Relaxed surfaces of ZnAl2SiN4 (I-42m)

Miller indices refer to the conventional cell with roughly a = 4.4 Å, c = 8.6 Å. A slab's termination, or an adsorbate's site, needn't be the most stable one. Unless it was free, the lattice is the bulk crystal's, which may come from another functional.

A (110) slab (8 Al, 16 N, 4 Si and 4 Zn atoms), relaxed in r2SCAN with the first 16 atoms held:
32
Lattice="5.2699 0 0 -1.5827 5.0266 0 0 0 25.0215" pbc="T T F"
N 4.408 0.632 10.087
Al 2.635 0 10.259
Al -0.791 2.513 10.259
N 0.982 3.145 10.431
Zn 0 0 11.818
N 1.885 0.763 11.818
Si 1.844 2.513 11.818
N 3.525 2.999 11.818
N 0.982 3.145 13.204
Al 2.635 0 13.376
Al -0.791 2.513 13.376
N 4.408 0.632 13.548
Si 0 0 14.934
N 1.682 0.486 14.934
Zn 1.844 2.513 14.934
N 3.729 3.277 14.934
N 0.943 3.174 6.897
N 4.399 0.639 7.302
Al -0.606 2.434 7.314
Al 1.183 4.874 7.314
Zn 1.837 2.518 8.614
Si 5.266 0.003 8.669
N 1.677 0.505 8.688
N 3.709 3.276 8.688
N 4.397 0.64 16.316
Al 2.642 0.009 16.532
Al 4.472 2.504 16.532
N 0.941 3.176 16.712
Si 2.016 2.387 17.78
Zn -1.449 4.928 17.938
N 1.825 0.77 18.021
N 3.501 3.054 18.021

A (102) slab (14 Al, 28 N, 7 Si and 7 Zn atoms), relaxed in r2SCAN:
56
Lattice="4.408 0 0 0 12.2453 0 0 0 23.2958" pbc="T T F"
N 0.831 4.66 6.916
N 1.203 1.62 6.974
Zn 0.205 0.018 7.144
Al 0.164 3.017 7.213
N 0.955 7.545 7.164
N 1.172 10.596 7.152
Si 0.175 6.087 7.35
Al 0.154 9.165 7.302
Al 2.186 1.457 8.508
Zn 2.178 4.502 8.52
N 3.363 6.149 8.542
N 3.156 9.199 8.486
Si 2.178 10.68 8.527
Al 2.197 7.609 8.585
N 3.18 12.098 8.637
N 3.387 2.923 8.665
N 0.972 1.502 10.028
N 1.222 10.698 10.037
Si 4.387 2.933 10.124
Zn 4.397 9.102 10.137
Al 4.392 12.139 10.099
N 0.957 4.395 10.197
Al 4.384 5.995 10.171
N 1.193 7.445 10.196
Zn 2.177 1.362 11.648
N 3.414 2.983 11.575
N 3.15 6.036 11.576
Si 2.173 7.485 11.648
Al 2.18 10.569 11.645
Al 2.18 4.401 11.65
N 3.15 8.934 11.72
N 3.414 11.987 11.721
N 1.193 7.525 13.1
Al 4.384 8.974 13.125
N 0.957 10.574 13.099
Al 4.392 2.83 13.196
Zn 4.397 5.868 13.158
Si 4.387 12.037 13.172
N 0.972 1.222 13.267
N 1.222 4.272 13.259
N 3.387 12.047 14.631
N 3.18 2.872 14.659
Al 2.197 7.361 14.711
Al 2.186 1.268 14.788
Si 2.178 4.29 14.769
N 3.156 5.771 14.81
N 3.363 8.821 14.753
Zn 2.178 10.467 14.775
Si 0.175 8.882 15.946
Al 0.154 5.805 15.994
N 1.172 4.373 16.144
N 0.955 7.425 16.132
Al 0.164 11.953 16.083
Zn 0.205 2.706 16.152
N 1.203 1.104 16.322
N 0.831 10.31 16.38

A (101) slab (12 Al, 24 N, 6 Si and 6 Zn atoms), relaxed in r2SCAN with the first 18 atoms held:
48
Lattice="5.2699 0 0 -1.5827 8.008 0 0 0 25.679" pbc="T T F"
Zn 3.426 0.849 10.883
Zn 0 4.853 10.883
N 1.541 0.37 11.477
N 3.385 4.374 11.477
Al 0.791 2.062 11.861
Al 2.635 6.066 11.861
N 4.288 1.799 12.461
N 0.862 5.803 12.461
Si 3.426 3.275 12.839
Si 0 7.279 12.839
N 1.745 2.97 13.218
N 3.588 6.974 13.218
Al 4.218 0.484 13.818
Al 0.791 4.489 13.818
N 4.288 3.958 14.202
N 0.862 7.962 14.202
Zn 1.583 1.698 14.796
Zn 3.426 5.702 14.796
Zn 5.072 0.234 7.248
N 0.019 3.457 7.531
N 1.794 7.589 7.517
Al -0.749 4.937 8.107
Al 2.655 1.103 8.195
N 2.767 4.999 8.544
N 0.892 0.961 8.583
Si 1.882 6.41 8.843
Si 0.025 2.515 8.883
N 0.178 6.143 9.227
N 3.6 2.144 9.337
Al 2.611 3.688 9.857
Al -0.801 7.59 9.938
N 0.873 3.11 10.309
N 2.688 7.124 10.281
N 4.972 1.204 15.383
N 1.551 5.233 15.391
Al 4.249 2.886 15.8
Al 0.779 6.907 15.754
N 2.46 2.688 16.407
N -0.986 6.649 16.389
Si 5.072 0.191 16.838
Si 1.537 4.138 16.804
N -0.102 3.826 17.105
N 1.742 7.912 17.13
Al 4.066 5.165 17.472
Al 2.165 1.294 17.575
N 2.412 4.841 18.149
N 0.604 0.771 18.169
Zn 1.795 6.55 18.411

A (111) slab (14 Al, 28 N, 7 Si and 7 Zn atoms), relaxed in r2SCAN with the first 21 atoms held:
56
Lattice="6.2339 0 0 -3.117 9.052 0 0 0 23.9758" pbc="T T F"
N -1.731 8.982 10.264
N 1.731 8.982 10.264
Al -1.558 5.447 10.628
Al 1.558 5.447 10.628
N 3.117 6.498 10.83
N 0 6.38 11.153
Zn 0 2.916 11.36
Si 3.117 2.916 11.36
N 1.731 3.919 11.727
N 4.503 3.919 11.727
Al 1.558 0.385 12.091
Al 4.675 0.385 12.091
N 3.117 1.435 12.293
N 0 1.317 12.616
Si 0 6.905 12.823
Zn 3.117 6.905 12.823
N -1.386 7.909 13.191
N 1.386 7.909 13.191
Al 1.558 4.374 13.554
Al 4.675 4.374 13.554
N 0 5.425 13.756
Zn 0 0.249 7.121
Si 3.117 0.078 7.219
N 0 7.415 7.32
N 1.719 0.902 7.37
N 4.515 0.902 7.37
Al -1.524 6.581 7.887
Al 1.524 6.581 7.887
Si 0 3.959 8.143
N 3.117 7.457 8.148
Zn 3.117 4.039 8.611
N -1.401 5.011 8.76
N 1.401 5.011 8.76
Al 1.541 1.505 9.141
Al 4.693 1.505 9.141
N 0 2.547 9.269
N 3.117 2.39 9.65
Si 3.117 7.977 9.943
Zn 0 8.061 10.175
N 3.117 5.282 14.019
Si 0 1.797 14.342
Zn 3.117 1.802 14.396
N 1.39 2.827 14.625
N 4.844 2.827 14.625
Al -1.593 8.358 15.127
Al 1.593 8.358 15.127
N 0 0.35 15.213
N 3.117 0.156 15.373
Si 3.117 5.768 15.752
N -1.726 6.733 16.024
N 1.726 6.733 16.024
Al 1.506 3.53 16.358
Al 4.728 3.53 16.358
Zn 0 5.966 16.524
N 3.117 4.265 16.624
N 0 4.075 17.094

A (110) slab (16 Al, 32 N, 8 Si and 8 Zn atoms), relaxed in r2SCAN:
64
Lattice="6.2339 0 0 0 8.4984 0 0 0 26.4078" pbc="T T F"
N 1.717 7.54 7.032
N 4.517 7.54 7.032
Zn 0 8.232 7.072
Si 3.117 8.355 7.21
N 3.117 1.423 7.965
N 0 5.258 8.331
Al 1.547 6.199 8.352
Al 4.687 6.199 8.352
N 0 1.164 8.644
Al 1.57 2.119 8.682
Al 4.664 2.119 8.682
N 3.117 5.267 8.675
Zn 0 4.326 10.01
N 1.392 7.456 10.037
N 4.841 7.456 10.037
N 1.742 3.192 10.13
N 4.492 3.192 10.13
Si 3.117 4.298 10.058
Si 0 8.494 10.071
Zn 3.117 8.36 10.219
N 0 1.084 11.451
N 3.117 5.335 11.481
Al 1.548 6.381 11.609
Al 4.686 6.381 11.609
Al 1.554 2.139 11.679
Al 4.68 2.139 11.679
N 3.117 1.083 11.823
N 0 5.326 11.815
Zn 0 0.019 13.202
Si 3.117 0.01 13.216
N 1.388 3.193 13.226
N 4.846 3.193 13.226
Si 0 4.259 13.192
Zn 3.117 4.268 13.206
N 1.729 7.442 13.182
N 4.505 7.442 13.182
N 3.117 1.077 14.593
N 0 5.332 14.585
Al 1.563 6.388 14.729
Al 4.671 6.388 14.729
Al 1.569 2.132 14.799
Al 4.665 2.132 14.799
N 0 1.086 14.927
N 3.117 5.333 14.957
Zn 0 4.11 16.188
Si 0 0.048 16.35
Si 3.117 4.245 16.337
N 1.375 7.442 16.278
N 4.859 7.442 16.278
Zn 3.117 0.076 16.398
N 1.725 3.206 16.371
N 4.509 3.206 16.371
N 0 1.018 17.733
Al 1.547 6.368 17.725
Al 4.687 6.368 17.725
N 3.117 5.413 17.764
N 3.117 1.008 18.077
Al 1.57 1.95 18.056
Al 4.664 1.95 18.056
N 0 5.672 18.443
Si 0 4.106 19.198
Zn 3.117 3.983 19.336
N 1.4 3.29 19.376
N 4.834 3.29 19.376
